Relaxed structures: Fm-3m LiBr(100) on P-3m1 AgScSe2(10-10)

5 cells of LiBr(100) on 3 of AgScSe2(10-10), with [011] along [1-210]; the film is strained by +2.8% and +1.0% in the plane and −1.0% along its normal. The learned potential PET-MAD placed the film on the substrate, for up to three pairs of terminations. DFT then relaxed up to 6 Å on each side of the interface, with the rest of the substrate held and the rest of the film rigid, and the same atoms of each slab alone.

The interface (21 Ag, 35 Br, 35 Li, 21 Sc and 42 Se atoms), relaxed in r2SCAN+rVV10:
154
Lattice="3.8851 0 0 0 19.773 0 0 0 56" pbc="T T F"
Se 1.943 1.601 7.476
Se 1.943 8.192 7.476
Se 1.943 14.783 7.476
Sc 3.884 2.928 8.659
Ag 3.881 6.527 8.716
Sc 3.884 9.518 8.659
Ag 3.881 13.118 8.716
Sc 3.884 16.11 8.659
Ag 3.881 19.709 8.716
Se 1.941 4.685 9.57
Se 1.941 11.276 9.57
Se 1.941 17.867 9.57
Se 0 1.694 10.955
Se 0 8.285 10.955
Se 0 14.876 10.955
Ag 1.94 6.482 11.894
Ag 1.94 13.073 11.894
Ag 1.94 19.664 11.894
Sc 1.942 3.292 11.955
Sc 1.942 9.883 11.955
Sc 1.942 16.474 11.955
Se 0 4.833 13.067
Se 0 11.424 13.067
Se 0 18.015 13.067
Se 1.942 1.758 14.189
Se 1.942 8.349 14.189
Se 1.942 14.94 14.189
Ag 0 0 15.31
Sc 0 3.296 15.31
Ag 0 6.591 15.31
Sc 0 9.886 15.31
Ag 0 13.182 15.31
Sc 0 16.477 15.31
Se 1.942 4.833 16.432
Se 1.942 11.424 16.432
Se 1.942 18.015 16.432
Se 0 1.758 17.553
Se 0 8.349 17.553
Se 0 14.94 17.553
Ag 1.942 0 18.675
Sc 1.942 3.296 18.675
Ag 1.942 6.591 18.675
Sc 1.942 9.886 18.675
Ag 1.942 13.182 18.675
Sc 1.942 16.477 18.675
Se 0 4.833 19.797
Se 0 11.424 19.797
Se 0 18.015 19.797
Se 1.942 1.758 20.918
Se 1.942 8.349 20.918
Se 1.942 14.94 20.918
Ag 0 0 22.04
Sc 0 3.296 22.04
Ag 0 6.591 22.04
Sc 0 9.886 22.04
Ag 0 13.182 22.04
Sc 0 16.477 22.04
Se 1.942 4.833 23.161
Se 1.942 11.424 23.161
Se 1.942 18.015 23.161
Se 0 1.758 24.283
Se 0 8.349 24.283
Se 0 14.94 24.283
Ag 1.943 0.049 25.447
Sc 1.942 3.304 25.353
Sc 1.942 9.911 25.378
Sc 1.943 16.51 25.398
Ag 1.942 6.679 25.451
Ag 1.942 13.281 25.505
Se 3.884 4.88 26.411
Se 0 11.456 26.434
Se 0 18.07 26.439
Se 1.941 1.897 27.705
Se 1.943 15.159 27.745
Se 1.942 8.489 27.753
Ag 3.884 0.121 28.605
Ag 3.884 6.69 28.582
Ag 0 13.365 28.558
Sc 3.883 3.528 28.665
Sc 3.885 10.149 28.771
Sc 0 16.804 28.847
Se 1.942 11.689 29.722
Se 1.94 4.977 29.756
Se 1.943 18.343 29.846
Br 0.001 15.426 31.137
Br 3.884 8.711 31.303
Br 3.883 1.735 31.465
Li 1.944 13.749 31.521
Li 1.939 6.737 31.743
Li 1.94 19.76 31.915
Li 1.938 3.606 32.16
Li 1.945 10.725 32.159
Br 0.001 12.364 32.726
Br 3.88 5.242 32.752
Br 1.936 18.886 34.554
Br 1.935 2.895 35.045
Li 3.871 16.661 35.014
Li 3.877 1.105 35.117
Br 1.934 14.903 35.08
Li 3.873 5.16 35.208
Br 1.933 7.037 35.206
Br 1.938 10.705 35.189
Li 3.77 12.805 35.153
Li 3.873 8.896 35.293
Br 3.876 0.992 37.801
Li 1.933 2.969 37.801
Br 3.876 4.946 37.801
Li 1.933 6.923 37.801
Br 3.876 8.901 37.801
Li 1.933 10.878 37.801
Br 3.876 12.855 37.801
Li 1.933 14.833 37.801
Br 3.876 16.81 37.801
Li 1.933 18.787 37.801
Li 3.876 0.992 40.495
Br 1.933 2.969 40.495
Li 3.876 4.946 40.495
Br 1.933 6.923 40.495
Li 3.876 8.901 40.495
Br 1.933 10.878 40.495
Li 3.876 12.855 40.495
Br 1.933 14.833 40.495
Li 3.876 16.81 40.495
Br 1.933 18.787 40.495
Br 3.876 0.992 43.188
Li 1.933 2.969 43.188
Br 3.876 4.946 43.188
Li 1.933 6.923 43.188
Br 3.876 8.901 43.188
Li 1.933 10.878 43.188
Br 3.876 12.855 43.188
Li 1.933 14.833 43.188
Br 3.876 16.81 43.188
Li 1.933 18.787 43.188
Br 1.933 2.965 45.841
Br 1.933 6.919 45.841
Br 1.933 10.874 45.841
Br 1.933 14.829 45.841
Br 1.933 18.783 45.841
Li 0.004 1 45.922
Li 0.004 4.954 45.922
Li 0.004 8.909 45.922
Li 0.004 12.864 45.922
Li 0.004 16.818 45.922
Li 1.937 2.971 48.387
Li 1.937 6.926 48.387
Li 1.937 10.881 48.387
Li 1.937 14.835 48.387
Li 1.937 18.79 48.387
Br 3.879 0.987 48.609
Br 3.879 4.942 48.609
Br 3.879 8.897 48.609
Br 3.879 12.851 48.609
Br 3.879 16.806 48.609

The strained slab of Fm-3m LiBr(100) alone (35 Br and 35 Li atoms), relaxed in r2SCAN+rVV10:
70
Lattice="3.8851 0 0 0 19.773 0 0 0 30.24" pbc="T T F"
Br 3.875 0.982 7.006
Br 3.875 4.937 7.006
Br 3.875 8.891 7.006
Br 3.875 12.846 7.006
Br 3.875 16.8 7.006
Li 1.932 2.962 7.228
Li 1.932 6.917 7.228
Li 1.932 10.872 7.228
Li 1.932 14.826 7.228
Li 1.932 18.781 7.228
Li 3.874 0.987 9.693
Li 3.874 4.941 9.693
Li 3.874 8.896 9.693
Li 3.874 12.851 9.693
Li 3.874 16.805 9.693
Br 1.932 2.961 9.774
Br 1.932 6.916 9.774
Br 1.932 10.87 9.774
Br 1.932 14.825 9.774
Br 1.932 18.78 9.774
Br 3.874 0.986 12.426
Li 1.931 2.964 12.426
Br 3.874 4.941 12.426
Li 1.931 6.918 12.426
Br 3.874 8.896 12.426
Li 1.931 10.873 12.426
Br 3.874 12.85 12.426
Li 1.931 14.828 12.426
Br 3.874 16.805 12.426
Li 1.931 18.782 12.426
Li 3.874 0.986 15.12
Br 1.931 2.964 15.12
Li 3.874 4.941 15.12
Br 1.931 6.918 15.12
Li 3.874 8.896 15.12
Br 1.931 10.873 15.12
Li 3.874 12.85 15.12
Br 1.931 14.828 15.12
Li 3.874 16.805 15.12
Br 1.931 18.782 15.12
Br 3.874 0.986 17.814
Li 1.931 2.964 17.814
Br 3.874 4.941 17.814
Li 1.931 6.918 17.814
Br 3.874 8.896 17.814
Li 1.931 10.873 17.814
Br 3.874 12.85 17.814
Li 1.931 14.828 17.814
Br 3.874 16.805 17.814
Li 1.931 18.782 17.814
Li 0.002 0.994 20.547
Br 1.931 2.959 20.466
Li 0.002 4.949 20.547
Br 1.931 6.914 20.466
Li 0.002 8.904 20.547
Br 1.931 10.869 20.466
Li 0.002 12.858 20.547
Br 1.931 14.823 20.466
Li 0.002 16.813 20.547
Br 1.931 18.778 20.466
Li 1.935 2.966 23.012
Li 1.935 6.921 23.012
Li 1.935 10.875 23.012
Li 1.935 14.83 23.012
Li 1.935 18.785 23.012
Br 3.877 0.982 23.234
Br 3.877 4.937 23.234
Br 3.877 8.891 23.234
Br 3.877 12.846 23.234
Br 3.877 16.801 23.234
